Relaxed surfaces of LiMoVO6 (C2/m)

Miller indices refer to the conventional cell with roughly a = 9.3 Å, b = 3.6 Å, c = 13.7 Å, beta = 111.9°. A slab's termination, or an adsorbate's site, needn't be the most stable one. Unless it was free, the lattice is the bulk crystal's, which may come from another functional.

A (001) slab (2 Li, 2 Mo, 12 O and 2 V atoms), relaxed in r2SCAN+rVV10:
18
Lattice="3.6065 0 0 1.8032 4.7813 0 0 0 25.8831" pbc="T T F"
O 1.803 4.228 7.28
O 3.606 1.823 8.553
Mo 3.606 0.116 8.805
O 3.606 4.629 9.453
O 1.803 3.131 10.149
V 3.606 2.863 10.663
O 3.606 1.248 11.117
Li 1.803 0.794 11.884
O 3.606 3.653 12.1
O 1.803 1.129 13.783
Li 3.606 3.987 13.999
O 1.803 3.533 14.767
V 1.803 1.918 15.221
O 3.606 1.651 15.734
O 1.803 0.152 16.43
Mo 1.803 4.665 17.078
O 1.803 2.959 17.33
O 3.606 0.554 18.603

A (001) slab (4 Li, 4 Mo, 24 O and 4 V atoms), relaxed in r2SCAN+rVV10 with the first 20 atoms held:
36
Lattice="3.6065 0 0 1.8032 4.7813 0 0 0 38.3357" pbc="T T F"
O 3.606 3.648 12.106
O 1.803 1.133 13.777
Li 3.606 3.991 14.003
O 1.803 3.537 14.764
V 1.803 1.921 15.215
O 3.606 1.653 15.728
O 1.803 0.153 16.42
Mo 1.803 4.665 17.07
O 1.803 2.963 17.323
O 3.606 0.569 18.593
O 3.606 3.357 19.743
O 1.803 0.963 21.012
Mo 3.606 4.041 21.266
O 1.803 3.772 21.915
O 3.606 2.272 22.608
V 1.803 2.004 23.121
O 1.803 0.388 23.571
Li 1.803 4.715 24.333
O 1.803 2.792 24.558
O 3.606 0.277 26.23
O 1.803 4.224 7.286
O 3.606 1.82 8.557
Mo 3.606 0.114 8.81
O 3.606 4.627 9.46
O 1.803 3.128 10.155
V 3.606 2.86 10.668
O 3.606 1.245 11.119
Li 1.803 0.789 11.88
Li 1.803 3.136 26.456
O 3.606 2.681 27.216
V 3.606 1.065 27.668
O 1.803 0.798 28.181
O 1.803 4.079 28.876
Mo 3.606 3.811 29.526
O 3.606 2.105 29.779
O 3.606 4.483 31.05
